Relaxed structures from a DFT study of In on Bi's site in free-standing monolayer BiOCl

They can include metastable forms and reference structures, such as a clean host or a free molecule. Learned potentials proposed many of the starting structures, and made any amorphous part.

A slab (Bi49Cl50InO50, charge +2), relaxed in HSE06:
150
Lattice="19.2772 0 0 0 19.2772 0 0 0 21" pbc="T T F"
Cl 11.557 0.006 7.712
Cl 15.435 0.058 7.674
Cl 0.113 3.774 7.713
Cl 3.817 3.792 7.736
Cl 7.672 3.801 7.737
Cl 15.482 3.785 7.712
Cl 11.567 3.857 7.716
Cl 0.002 7.711 7.727
Cl 3.856 7.732 7.728
Cl 7.703 7.711 7.737
Cl 11.574 7.694 7.725
Cl 15.442 7.683 7.742
Cl 0.015 11.575 7.719
Cl 3.848 11.594 7.734
Cl 7.684 11.601 7.733
Cl 11.558 11.569 7.717
Cl 15.43 11.57 7.714
Cl 11.554 15.418 7.707
Cl 15.415 15.416 7.698
Cl 0.125 15.501 7.665
Cl 3.779 15.527 7.728
Cl 0.042 0.001 7.767
Cl 3.839 0 7.811
Cl 7.646 0.005 7.768
Cl 7.657 15.463 7.757
Bi 1.911 2.106 9.015
Bi 1.895 17.151 9.016
Bi 13.467 17.321 9.048
Bi 5.785 1.932 9.146
Bi 9.624 1.944 9.09
Bi 13.458 1.942 9.057
Bi 17.26 1.909 9.053
Bi 5.773 5.789 9.137
Bi 9.637 5.792 9.096
Bi 13.489 5.797 9.092
Bi 1.934 5.864 9.128
Bi 1.924 9.634 9.121
Bi 5.779 9.633 9.112
Bi 9.632 9.635 9.1
Bi 13.5 9.624 9.096
Bi 17.357 9.61 9.106
Bi 1.926 13.41 9.103
Bi 17.312 13.445 9.079
Bi 5.802 13.477 9.119
Bi 9.632 13.492 9.088
Bi 13.471 13.471 9.058
Bi 9.61 17.341 9.088
Bi 17.357 17.369 9.057
Bi 17.394 5.765 9.155
Bi 5.726 17.407 9.169
O 11.565 1.933 10.347
O 15.405 1.928 10.329
O 1.94 3.877 10.342
O 11.568 5.784 10.345
O 13.494 11.563 10.344
O 17.336 11.571 10.349
O 11.56 13.494 10.338
O 15.42 13.499 10.332
O 19.266 13.488 10.341
O 1.921 15.414 10.342
O 13.492 15.412 10.328
O 17.353 15.429 10.322
O 11.569 17.339 10.333
O 15.403 17.341 10.327
O 0.003 17.392 10.331
O 13.485 19.273 10.319
O 17.245 19.274 10.29
O 7.727 1.92 10.383
O 5.778 3.829 10.376
O 17.405 3.769 10.376
O 9.634 3.861 10.358
O 13.504 3.86 10.355
O 15.451 5.742 10.368
O 0.019 5.799 10.378
O 3.852 5.827 10.37
O 7.702 5.779 10.371
O 1.927 7.735 10.387
O 5.798 7.719 10.373
O 9.637 7.707 10.359
O 13.508 7.691 10.357
O 17.345 7.695 10.37
O 7.715 9.649 10.372
O 11.567 9.633 10.354
O 15.421 9.631 10.367
O 19.264 9.639 10.373
O 3.862 9.65 10.375
O 1.923 11.563 10.379
O 5.785 11.58 10.372
O 9.632 11.575 10.355
O 3.847 13.502 10.382
O 7.692 13.516 10.366
O 9.628 15.425 10.358
O 5.732 15.456 10.395
O 7.713 17.362 10.389
O 9.648 19.274 10.358
O 5.811 0.019 10.474
O 0.205 1.762 10.47
O 3.75 1.827 10.461
O 3.755 17.471 10.467
Bi 7.716 3.872 11.618
Bi 11.566 3.853 11.617
Bi 15.406 3.867 11.589
Bi 7.714 7.716 11.637
Bi 11.562 7.706 11.616
Bi 15.428 7.706 11.639
Bi 15.407 11.547 11.617
Bi 19.258 11.543 11.635
Bi 7.718 11.559 11.63
Bi 11.564 11.567 11.606
Bi 3.875 15.377 11.615
Bi 7.727 15.428 11.628
Bi 11.559 15.42 11.602
Bi 15.378 15.397 11.561
Bi 19.209 15.382 11.558
Bi 15.328 19.248 11.565
In 18.929 19.233 11.579
Bi 11.572 19.275 11.601
Bi 7.811 0.001 11.656
Bi 0.062 3.706 11.671
Bi 3.809 3.839 11.693
Bi 3.867 7.706 11.653
Bi 19.274 7.668 11.654
Bi 3.862 11.547 11.654
Bi 4.073 0.05 11.822
O 1.59 18.749 12.271
Cl 17.692 1.679 13.035
Cl 9.673 1.921 13.007
Cl 13.496 1.913 12.983
Cl 1.957 5.836 12.989
Cl 5.792 5.804 13.01
Cl 9.653 5.785 12.992
Cl 13.522 5.752 12.984
Cl 17.358 5.77 12.996
Cl 9.648 9.65 12.991
Cl 13.506 9.639 12.986
Cl 1.924 9.676 13.008
Cl 5.8 9.67 13.011
Cl 17.322 9.656 12.998
Cl 1.912 13.531 13.002
Cl 5.739 13.541 13.009
Cl 9.637 13.516 12.988
Cl 13.512 13.518 12.971
Cl 17.365 13.537 12.981
Cl 9.661 17.342 13.007
Cl 13.508 17.351 12.981
Cl 17.561 17.528 12.989
Cl 5.777 1.93 13.08
Cl 5.784 17.387 13.085
Cl 2.064 2.329 13.225
Cl 1.762 17.489 13.335

A slab (Bi49Cl50InO50), relaxed in HSE06:
150
Lattice="19.2772 0 0 0 19.2772 0 0 0 21" pbc="T T F"
Cl 15.392 0.009 7.835
Cl 3.884 3.884 7.84
Cl 7.731 3.859 7.848
Cl 19.266 3.884 7.834
Cl 3.858 7.73 7.848
Cl 15.418 11.545 7.848
Cl 0.01 15.391 7.835
Cl 11.546 15.418 7.848
Cl 15.392 15.392 7.841
Cl 0 19.275 7.822
Cl 3.885 19.266 7.835
Cl 11.568 0.008 7.86
Cl 15.427 3.849 7.867
Cl 11.586 3.855 7.871
Cl 7.722 7.722 7.855
Cl 11.579 7.698 7.859
Cl 15.423 7.691 7.871
Cl 19.269 7.708 7.859
Cl 0.008 11.568 7.86
Cl 3.855 11.585 7.871
Cl 7.698 11.578 7.859
Cl 11.554 11.554 7.855
Cl 3.85 15.426 7.867
Cl 7.692 15.422 7.871
Cl 7.709 19.269 7.86
Bi 1.918 1.919 9.218
Bi 5.796 1.941 9.24
Bi 17.351 1.929 9.248
Bi 1.941 5.796 9.24
Bi 5.787 5.787 9.241
Bi 13.492 13.491 9.242
Bi 17.338 13.483 9.24
Bi 13.483 17.337 9.24
Bi 1.928 17.351 9.247
Bi 17.361 17.362 9.218
Bi 9.647 1.923 9.26
Bi 13.514 1.905 9.264
Bi 9.644 5.78 9.256
Bi 13.49 5.787 9.254
Bi 17.373 5.765 9.264
Bi 1.923 9.648 9.26
Bi 5.781 9.644 9.256
Bi 9.639 9.639 9.256
Bi 13.497 9.634 9.256
Bi 17.355 9.631 9.26
Bi 1.906 13.514 9.264
Bi 5.788 13.49 9.254
Bi 9.635 13.497 9.256
Bi 5.764 17.373 9.264
Bi 9.631 17.355 9.26
O 1.928 0.028 10.467
O 5.773 0.011 10.513
O 9.639 0 10.517
O 0.028 1.928 10.467
O 3.864 1.938 10.489
O 7.713 1.926 10.508
O 11.575 1.925 10.519
O 15.448 1.917 10.527
O 17.361 3.83 10.527
O 1.938 3.863 10.489
O 5.804 3.862 10.488
O 9.644 3.853 10.514
O 13.515 3.852 10.531
O 0.012 5.773 10.513
O 3.863 5.804 10.488
O 7.719 5.79 10.509
O 11.573 5.776 10.517
O 15.426 5.762 10.53
O 1.927 7.713 10.508
O 5.79 7.719 10.509
O 9.645 7.711 10.513
O 13.501 7.704 10.517
O 17.353 7.703 10.519
O 0 9.639 10.518
O 3.853 9.644 10.514
O 7.711 9.645 10.513
O 11.566 9.632 10.513
O 15.425 9.633 10.514
O 1.925 11.574 10.519
O 5.776 11.573 10.517
O 9.632 11.565 10.513
O 13.488 11.558 10.51
O 17.351 11.564 10.508
O 3.852 13.515 10.531
O 7.705 13.501 10.517
O 11.558 13.487 10.51
O 15.415 13.473 10.488
O 19.266 13.504 10.513
O 1.917 15.448 10.526
O 5.762 15.426 10.53
O 9.633 15.424 10.514
O 13.473 15.415 10.488
O 17.34 15.414 10.49
O 15.414 17.339 10.49
O 19.25 17.35 10.467
O 3.83 17.361 10.526
O 7.703 17.353 10.519
O 11.564 17.351 10.508
O 13.504 19.266 10.513
O 17.349 19.25 10.467
In 0.001 0.001 11.575
Bi 3.818 0.052 11.746
Bi 0.051 3.819 11.747
Bi 15.394 3.884 11.748
Bi 3.884 15.394 11.748
Bi 19.227 15.461 11.746
Bi 15.46 19.228 11.747
Bi 7.7 0.004 11.772
Bi 11.559 3.846 11.781
Bi 3.853 3.854 11.766
Bi 7.706 3.859 11.761
Bi 0.004 7.701 11.772
Bi 3.86 7.707 11.761
Bi 7.711 7.711 11.768
Bi 11.567 7.711 11.769
Bi 15.431 7.719 11.781
Bi 3.846 11.559 11.781
Bi 7.711 11.566 11.769
Bi 11.567 11.566 11.767
Bi 15.418 11.572 11.761
Bi 19.274 11.578 11.772
Bi 7.719 15.431 11.781
Bi 11.572 15.418 11.761
Bi 15.425 15.425 11.767
Bi 11.578 19.273 11.772
Cl 2.045 2.044 13.134
Cl 17.231 17.23 13.136
Cl 17.877 1.399 13.178
Cl 5.782 1.945 13.154
Cl 9.646 1.931 13.167
Cl 13.503 1.916 13.174
Cl 1.945 5.781 13.155
Cl 5.795 5.795 13.162
Cl 9.649 5.78 13.168
Cl 13.52 5.757 13.173
Cl 17.361 5.773 13.174
Cl 1.931 9.646 13.168
Cl 5.779 9.649 13.168
Cl 9.638 9.638 13.167
Cl 13.498 9.627 13.168
Cl 17.347 9.63 13.167
Cl 1.916 13.502 13.175
Cl 5.757 13.52 13.173
Cl 9.627 13.497 13.168
Cl 13.481 13.481 13.162
Cl 17.331 13.494 13.155
Cl 9.63 17.346 13.167
Cl 13.495 17.331 13.155
Cl 5.775 17.361 13.174
Cl 1.399 17.877 13.178

A slab (Bi49Cl50InO50, charge -1, net moment 1 μB), relaxed in r2SCAN+rVV10:
150
Lattice="19.2536 0 0 0 19.2536 0 0 0 21" pbc="T T F"
Cl 3.875 -0.002 7.829
Cl 7.707 0 7.843
Cl 11.544 -0.001 7.843
Cl -0.001 3.871 7.829
Cl 3.861 3.862 7.842
Cl 7.707 3.854 7.838
Cl 11.547 3.853 7.839
Cl 15.389 3.86 7.843
Cl -0.001 7.706 7.843
Cl 3.85 7.706 7.838
Cl 7.703 7.704 7.835
Cl 11.551 7.703 7.836
Cl 15.402 7.707 7.84
Cl 0 11.546 7.843
Cl 3.851 11.546 7.839
Cl 7.703 11.549 7.835
Cl 11.55 11.549 7.836
Cl 15.402 11.546 7.84
Cl -0.001 15.378 7.83
Cl 3.862 15.39 7.843
Cl 7.708 15.4 7.84
Cl 11.547 15.4 7.839
Cl 15.389 15.39 7.843
Cl -0.002 19.25 7.839
Cl 15.379 19.249 7.829
Bi 5.769 1.922 9.246
Bi 9.629 1.92 9.243
Bi 13.489 1.923 9.247
Bi 1.926 5.77 9.246
Bi 5.774 5.771 9.24
Bi 9.629 5.774 9.237
Bi 13.485 5.772 9.241
Bi 17.334 5.769 9.248
Bi 1.922 9.629 9.243
Bi 5.775 9.627 9.237
Bi 9.628 9.627 9.235
Bi 13.48 9.628 9.238
Bi 17.332 9.629 9.244
Bi 1.924 13.488 9.248
Bi 5.772 13.483 9.241
Bi 9.628 13.48 9.238
Bi 13.484 13.483 9.242
Bi 17.334 13.49 9.248
Bi 5.767 17.331 9.248
Bi 9.628 17.332 9.244
Bi 13.489 17.331 9.247
Bi 1.913 1.914 9.256
Bi 17.343 1.915 9.258
Bi 1.914 17.344 9.257
Bi 17.343 17.344 9.256
O 1.952 0 10.488
O 5.77 0 10.509
O 9.627 0 10.508
O 13.484 0 10.509
O 17.303 0 10.489
O 3.856 1.935 10.511
O 7.702 1.924 10.506
O 11.552 1.923 10.506
O 15.399 1.934 10.512
O 0.001 1.95 10.488
O 1.935 3.856 10.51
O 5.786 3.854 10.5
O 9.627 3.851 10.501
O 13.469 3.854 10.502
O 17.32 3.855 10.512
O 0 5.77 10.508
O 3.854 5.786 10.5
O 7.705 5.78 10.501
O 11.55 5.78 10.502
O 15.4 5.785 10.503
O 1.924 7.702 10.506
O 5.78 7.704 10.502
O 9.627 7.703 10.499
O 13.475 7.705 10.503
O 17.331 7.702 10.507
O 0.001 9.627 10.509
O 3.851 9.626 10.501
O 7.703 9.626 10.498
O 11.55 9.626 10.499
O 15.403 9.627 10.502
O 5.779 11.548 10.503
O 9.627 11.549 10.499
O 13.474 11.548 10.504
O 1.924 11.552 10.507
O 17.331 11.551 10.508
O 0 13.484 10.509
O 3.854 13.468 10.502
O 7.705 13.473 10.503
O 11.549 13.473 10.504
O 15.4 13.468 10.503
O 1.935 15.398 10.513
O 5.786 15.399 10.502
O 9.627 15.402 10.502
O 13.468 15.399 10.502
O 17.319 15.398 10.512
O 0 17.303 10.489
O 3.856 17.319 10.513
O 7.702 17.33 10.508
O 11.551 17.33 10.508
O 15.398 17.319 10.511
In 0.001 0.003 11.72
Bi 3.806 0.002 11.772
Bi 7.692 0 11.77
Bi 11.564 0 11.77
Bi 15.448 0.001 11.772
Bi 0.005 3.809 11.772
Bi 3.846 3.844 11.783
Bi 7.701 3.85 11.766
Bi 15.414 3.845 11.785
Bi 11.557 3.851 11.766
Bi 0.001 7.694 11.77
Bi 3.852 7.7 11.766
Bi 7.703 7.701 11.764
Bi 11.552 7.702 11.764
Bi 15.403 7.7 11.767
Bi 0 11.564 11.77
Bi 3.851 11.555 11.767
Bi 7.703 11.551 11.765
Bi 11.552 11.552 11.765
Bi 15.403 11.556 11.767
Bi 3.844 15.411 11.786
Bi 7.7 15.403 11.767
Bi 11.557 15.403 11.767
Bi 15.414 15.412 11.785
Bi 0.003 15.451 11.774
Cl 5.791 1.94 13.168
Cl 9.625 1.929 13.167
Cl 13.46 1.938 13.168
Cl 1.99 1.992 13.16
Cl 17.268 1.985 13.157
Cl 1.938 5.787 13.167
Cl 5.788 5.789 13.17
Cl 9.626 5.783 13.167
Cl 13.464 5.789 13.17
Cl 17.314 5.789 13.169
Cl 1.929 9.624 13.168
Cl 5.782 9.625 13.168
Cl 9.626 9.626 13.168
Cl 13.471 9.625 13.168
Cl 17.328 9.624 13.168
Cl 1.94 13.463 13.169
Cl 5.789 13.463 13.171
Cl 9.626 13.468 13.168
Cl 13.462 13.461 13.171
Cl 17.312 13.462 13.169
Cl 1.99 17.259 13.162
Cl 5.793 17.314 13.169
Cl 9.625 17.326 13.168
Cl 13.459 17.315 13.169
Cl 17.264 17.262 13.161

A slab (Bi49Cl50InO50, charge -1, net moment 1 μB), relaxed in HSE06:
150
Lattice="19.2772 0 0 0 19.2772 0 0 0 21" pbc="T T F"
Cl 3.882 0 7.825
Cl 7.717 0.001 7.84
Cl 11.558 0 7.842
Cl 3.866 3.869 7.837
Cl 7.716 3.859 7.834
Cl 11.56 3.857 7.835
Cl 15.407 3.867 7.839
Cl 19.275 3.878 7.824
Cl -0.001 7.715 7.839
Cl 3.854 7.716 7.834
Cl 7.713 7.714 7.831
Cl 11.564 7.713 7.831
Cl 15.421 7.717 7.835
Cl 0.001 11.559 7.84
Cl 3.855 11.56 7.835
Cl 7.713 11.563 7.832
Cl 11.563 11.562 7.832
Cl 15.421 11.559 7.836
Cl -0.001 15.395 7.827
Cl 3.868 15.409 7.84
Cl 7.717 15.42 7.835
Cl 11.56 15.42 7.837
Cl 15.406 15.406 7.843
Cl 0.001 19.273 7.841
Cl 15.395 19.275 7.828
Bi 5.78 5.779 9.249
Bi 9.64 5.782 9.246
Bi 13.501 5.779 9.25
Bi 5.783 9.639 9.246
Bi 9.639 9.639 9.243
Bi 13.495 9.639 9.246
Bi 9.639 13.496 9.247
Bi 1.918 1.919 9.261
Bi 5.777 1.925 9.255
Bi 9.64 1.925 9.252
Bi 13.503 1.928 9.257
Bi 17.363 1.92 9.265
Bi 1.93 5.779 9.254
Bi 17.355 5.778 9.255
Bi 1.925 9.641 9.251
Bi 17.352 9.639 9.251
Bi 1.927 13.503 9.257
Bi 5.78 13.499 9.25
Bi 13.5 13.5 9.252
Bi 17.353 13.504 9.257
Bi 1.916 17.364 9.264
Bi 5.776 17.352 9.256
Bi 9.639 17.353 9.253
Bi 13.503 17.352 9.258
Bi 17.364 17.366 9.266
O 1.963 0.001 10.484
O 5.778 0.001 10.508
O 9.638 0.001 10.509
O 13.499 0.002 10.511
O 17.317 0.001 10.486
O 3.862 1.938 10.512
O 7.711 1.927 10.507
O 11.565 1.927 10.508
O 15.416 1.938 10.514
O 0.002 1.963 10.483
O 1.939 3.861 10.511
O 5.793 3.86 10.501
O 9.639 3.857 10.502
O 13.484 3.86 10.503
O 17.34 3.861 10.513
O 0.001 5.778 10.508
O 3.859 5.795 10.501
O 7.714 5.788 10.503
O 11.564 5.788 10.504
O 15.419 5.793 10.503
O 1.926 7.712 10.507
O 5.787 7.715 10.503
O 9.639 7.713 10.5
O 13.491 7.714 10.504
O 17.352 7.711 10.507
O 0.001 9.639 10.509
O 3.855 9.639 10.501
O 7.713 9.638 10.499
O 11.564 9.638 10.499
O 15.423 9.638 10.501
O 1.926 11.565 10.508
O 5.787 11.562 10.504
O 9.638 11.563 10.5
O 13.491 11.562 10.504
O 17.352 11.565 10.509
O 0.001 13.5 10.509
O 3.86 13.483 10.503
O 7.714 13.489 10.504
O 11.563 13.489 10.505
O 15.418 13.483 10.504
O 1.938 15.417 10.514
O 5.795 15.418 10.502
O 9.639 15.421 10.502
O 13.483 15.418 10.504
O 17.339 15.417 10.514
O 0.001 17.317 10.486
O 3.863 17.34 10.513
O 15.416 17.341 10.516
O 7.712 17.352 10.508
O 11.565 17.352 10.51
In 0.002 0.007 11.719
Bi 3.813 0.001 11.761
Bi 7.703 -0.001 11.763
Bi 11.578 0.001 11.765
Bi 15.465 0.002 11.764
Bi 0.005 3.816 11.762
Bi 3.849 3.847 11.778
Bi 15.435 3.849 11.78
Bi 7.709 3.855 11.759
Bi 11.571 3.856 11.76
Bi 0.001 7.704 11.762
Bi 3.856 7.709 11.759
Bi 7.711 7.711 11.758
Bi 11.566 7.711 11.758
Bi 15.421 7.709 11.759
Bi 0 11.577 11.763
Bi 3.856 11.569 11.759
Bi 7.712 11.565 11.758
Bi 11.566 11.566 11.758
Bi 15.422 11.571 11.76
Bi 3.847 15.431 11.78
Bi 7.709 15.421 11.76
Bi 11.572 15.422 11.76
Bi 15.436 15.433 11.781
Bi 0.003 15.468 11.763
Cl 5.799 1.945 13.173
Cl 9.637 1.93 13.172
Cl 13.475 1.943 13.174
Cl 1.997 1.995 13.167
Cl 17.283 1.992 13.167
Cl 1.942 5.796 13.173
Cl 5.795 5.797 13.174
Cl 9.637 5.79 13.173
Cl 13.481 5.796 13.176
Cl 17.332 5.795 13.173
Cl 1.929 9.636 13.173
Cl 5.788 9.637 13.173
Cl 9.637 9.637 13.173
Cl 13.488 9.636 13.173
Cl 17.349 9.635 13.173
Cl 1.944 13.476 13.173
Cl 5.796 13.479 13.175
Cl 9.637 13.484 13.173
Cl 13.477 13.476 13.175
Cl 17.329 13.475 13.174
Cl 1.998 17.272 13.168
Cl 5.802 17.331 13.173
Cl 9.637 17.349 13.172
Cl 13.473 17.335 13.175
Cl 17.275 17.273 13.173

A slab (Bi49Cl50InO50, charge -2), relaxed in r2SCAN+rVV10:
150
Lattice="19.2536 0 0 0 19.2536 0 0 0 21" pbc="T T F"
Cl 3.9 0 7.787
Cl 7.709 0 7.795
Cl 11.541 0.002 7.795
Cl 15.356 -0.001 7.789
Cl 0.001 3.898 7.786
Cl 3.875 3.874 7.806
Cl 7.712 3.853 7.776
Cl 11.542 3.854 7.777
Cl 15.381 3.872 7.807
Cl -0.001 7.708 7.795
Cl 3.852 7.712 7.775
Cl 7.708 7.707 7.76
Cl 11.547 7.708 7.76
Cl 15.402 7.714 7.777
Cl 0.002 11.542 7.795
Cl 3.855 11.541 7.775
Cl 7.71 11.547 7.76
Cl 11.547 11.548 7.76
Cl 15.402 11.539 7.776
Cl -0.001 15.353 7.786
Cl 3.875 15.381 7.808
Cl 7.713 15.403 7.777
Cl 11.542 15.404 7.777
Cl 15.378 15.379 7.808
Cl 0 19.25 7.843
Bi 5.755 1.929 9.217
Bi 9.63 1.918 9.199
Bi 13.506 1.927 9.219
Bi 1.93 5.755 9.216
Bi 5.775 5.774 9.192
Bi 9.628 5.777 9.185
Bi 13.481 5.773 9.193
Bi 17.328 5.752 9.218
Bi 1.919 9.629 9.197
Bi 5.779 9.627 9.185
Bi 9.628 9.627 9.178
Bi 13.476 9.627 9.186
Bi 17.334 9.627 9.198
Bi 1.928 13.504 9.216
Bi 5.774 13.481 9.193
Bi 9.627 13.476 9.186
Bi 13.481 13.48 9.193
Bi 17.327 13.503 9.217
Bi 5.752 17.327 9.218
Bi 9.627 17.335 9.199
Bi 13.502 17.326 9.218
Bi 1.886 1.889 9.296
Bi 17.372 1.887 9.299
Bi 1.885 17.372 9.297
Bi 17.372 17.37 9.297
O 9.627 3.853 10.446
O 3.868 5.808 10.45
O 9.627 7.708 10.442
O 3.854 9.626 10.445
O 7.71 9.627 10.441
O 11.545 9.627 10.442
O 15.402 9.627 10.446
O 9.627 11.546 10.442
O 9.628 15.402 10.446
O 2.025 0.002 10.475
O 5.763 0 10.482
O 9.626 0.001 10.466
O 13.491 0.001 10.482
O 17.232 0 10.479
O 7.704 1.921 10.465
O 11.55 1.921 10.465
O 0.003 2.027 10.478
O 3.877 1.954 10.516
O 15.379 1.954 10.517
O 1.956 3.878 10.516
O 5.808 3.868 10.451
O 13.447 3.867 10.453
O 17.299 3.875 10.517
O 0.001 5.764 10.479
O 7.713 5.789 10.451
O 11.542 5.789 10.452
O 15.386 5.807 10.453
O 1.922 7.704 10.463
O 5.79 7.713 10.451
O 13.465 7.713 10.452
O 17.333 7.704 10.465
O 0.001 9.626 10.464
O 1.922 11.549 10.464
O 5.791 11.54 10.451
O 13.465 11.541 10.453
O 17.333 11.55 10.465
O 3.868 13.446 10.451
O 15.386 13.445 10.452
O 0.001 13.489 10.479
O 7.713 13.465 10.452
O 11.542 13.465 10.453
O 1.955 15.376 10.516
O 5.808 15.387 10.452
O 13.446 15.387 10.452
O 17.298 15.376 10.516
O 0 17.226 10.475
O 3.876 17.3 10.517
O 7.704 17.334 10.465
O 11.55 17.334 10.465
O 15.377 17.3 10.517
Bi 3.822 0.003 11.748
Bi 7.698 0.002 11.729
Bi 11.562 0 11.73
Bi 7.703 3.854 11.714
Bi 11.553 3.853 11.714
Bi 0.003 7.697 11.727
Bi 3.856 7.705 11.713
Bi 7.707 7.706 11.712
Bi 11.55 7.705 11.712
Bi 15.403 7.703 11.715
Bi 7.706 11.55 11.712
Bi 11.55 11.55 11.713
Bi 0.001 11.561 11.727
Bi 3.854 11.553 11.713
Bi 15.402 11.552 11.715
Bi 7.701 15.402 11.714
Bi 11.552 15.401 11.715
Bi 15.434 -0.001 11.752
Bi 0.005 3.827 11.753
Bi 3.86 3.861 11.772
Bi 15.399 3.859 11.774
Bi 0.003 15.434 11.752
Bi 3.857 15.397 11.774
Bi 15.399 15.397 11.772
In 0.002 0.012 12.277
Cl 9.625 1.927 13.136
Cl 5.817 5.818 13.146
Cl 9.626 5.791 13.133
Cl 13.435 5.817 13.146
Cl 1.929 9.623 13.136
Cl 5.791 9.625 13.134
Cl 9.626 9.626 13.137
Cl 13.461 9.625 13.135
Cl 17.326 9.625 13.136
Cl 5.817 13.435 13.146
Cl 13.432 13.434 13.147
Cl 9.627 13.462 13.134
Cl 9.627 17.328 13.136
Cl 5.833 1.962 13.152
Cl 13.416 1.956 13.153
Cl 2.128 2.141 13.237
Cl 17.124 2.134 13.24
Cl 1.96 5.834 13.151
Cl 17.292 5.836 13.152
Cl 1.96 13.416 13.151
Cl 17.293 13.417 13.153
Cl 2.128 17.108 13.238
Cl 17.128 17.119 13.233
Cl 5.835 17.292 13.153
Cl 13.418 17.297 13.153

A slab (Bi49Cl50InO50, charge +1, net moment 1 μB), relaxed in HSE06:
150
Lattice="19.2772 0 0 0 19.2772 0 0 0 21" pbc="T T F"
Cl 15.486 3.818 7.745
Cl 3.874 0.006 7.837
Cl 11.577 0 7.847
Cl 7.69 3.844 7.843
Cl 11.54 3.837 7.814
Cl 19.235 3.903 7.789
Cl -0.002 7.726 7.846
Cl 7.687 7.694 7.838
Cl 11.552 7.726 7.829
Cl 15.433 7.755 7.813
Cl 3.859 11.563 7.843
Cl 7.709 11.561 7.837
Cl 11.57 11.585 7.837
Cl 15.435 11.601 7.849
Cl 7.723 15.422 7.845
Cl 7.715 19.275 7.849
Cl 15.482 0.024 7.872
Cl 3.842 3.83 7.853
Cl 3.845 7.687 7.859
Cl 19.266 11.59 7.854
Cl 3.877 15.399 7.853
Cl 11.592 15.425 7.858
Cl 19.25 15.449 7.882
Cl 15.482 15.475 7.886
Cl 0.084 19.238 7.856
Bi 17.228 2.143 9.052
Bi 2.009 1.837 9.207
Bi 5.813 1.926 9.226
Bi 9.636 1.926 9.225
Bi 13.437 1.933 9.214
Bi 1.897 5.729 9.249
Bi 5.783 5.786 9.221
Bi 9.629 5.783 9.22
Bi 13.47 5.81 9.231
Bi 17.338 5.881 9.215
Bi 1.929 9.621 9.23
Bi 5.779 9.626 9.225
Bi 9.631 9.633 9.224
Bi 13.484 9.649 9.219
Bi 17.346 9.673 9.221
Bi 1.954 13.48 9.229
Bi 5.8 13.47 9.214
Bi 9.638 13.486 9.231
Bi 13.472 13.478 9.231
Bi 17.35 13.507 9.24
Bi 5.8 17.319 9.225
Bi 9.648 17.348 9.238
Bi 1.904 17.354 9.242
Bi 13.505 17.339 9.256
Bi 17.367 17.335 9.325
O 0.028 2.048 10.414
O 15.442 1.97 10.423
O 13.452 3.865 10.434
O 17.324 3.891 10.447
O 15.408 5.844 10.439
O 13.522 0.022 10.497
O 3.867 1.913 10.501
O 7.716 1.927 10.492
O 11.563 1.915 10.48
O 1.884 3.814 10.511
O 5.771 3.851 10.501
O 9.641 3.857 10.477
O 3.839 5.746 10.501
O 7.705 5.776 10.481
O 11.56 5.803 10.473
O 19.254 5.793 10.504
O 1.923 7.7 10.493
O 5.766 7.693 10.488
O 9.626 7.71 10.481
O 13.471 7.726 10.472
O 17.356 7.743 10.486
O 0.008 9.647 10.49
O 3.853 9.625 10.494
O 7.702 9.624 10.485
O 11.557 9.647 10.48
O 15.413 9.65 10.477
O 1.939 11.567 10.49
O 5.787 11.553 10.484
O 9.631 11.558 10.486
O 13.489 11.573 10.489
O 17.348 11.574 10.498
O 0.006 13.494 10.5
O 3.877 13.481 10.486
O 7.72 13.486 10.49
O 11.558 13.488 10.495
O 15.419 13.509 10.506
O 1.948 15.387 10.517
O 5.8 15.403 10.487
O 9.65 15.422 10.497
O 13.484 15.394 10.516
O 17.364 15.437 10.541
O 3.89 17.331 10.511
O 7.719 17.34 10.492
O 15.383 17.291 10.538
O 11.586 17.352 10.506
O 1.987 19.251 10.511
O 5.798 19.268 10.487
O 9.647 19.27 10.497
O 0.062 17.31 10.555
O 18.414 0.951 10.736
Bi 15.452 0.039 11.695
Bi 3.876 3.875 11.719
Bi 11.582 3.866 11.73
Bi 3.849 7.712 11.749
Bi 7.709 7.704 11.744
Bi 11.552 7.718 11.748
Bi 15.403 7.709 11.73
Bi 3.86 11.553 11.75
Bi 7.708 11.554 11.745
Bi 11.557 11.556 11.749
Bi 3.896 15.386 11.735
Bi 3.947 19.242 11.733
Bi 15.435 3.843 11.771
Bi 7.726 3.854 11.754
Bi 19.214 3.91 11.791
Bi 0.005 7.736 11.753
Bi 15.424 11.548 11.758
Bi 0.006 11.554 11.76
Bi 0.039 15.347 11.753
Bi 7.721 15.41 11.753
Bi 11.548 15.412 11.767
Bi 15.361 15.368 11.756
Bi 7.745 19.269 11.759
Bi 11.584 19.274 11.762
In 0.349 18.954 11.976
Cl 5.794 1.921 13.144
Cl 9.64 1.921 13.128
Cl 13.5 1.969 13.09
Cl 5.754 5.747 13.131
Cl 9.628 5.786 13.125
Cl 13.464 5.815 13.118
Cl 17.316 5.816 13.115
Cl 1.93 9.63 13.142
Cl 5.77 9.616 13.133
Cl 9.626 9.632 13.132
Cl 13.483 9.65 13.128
Cl 17.35 9.657 13.133
Cl 5.793 13.485 13.138
Cl 9.642 13.495 13.141
Cl 5.809 17.344 13.148
Cl 9.649 17.358 13.143
Cl 13.535 17.392 13.144
Cl 1.435 1.549 13.219
Cl 1.882 5.748 13.152
Cl 1.943 13.467 13.155
Cl 13.497 13.503 13.151
Cl 17.363 13.469 13.157
Cl 1.945 17.356 13.226
Cl 17.739 17.862 13.207
Cl 17.101 2.232 13.255
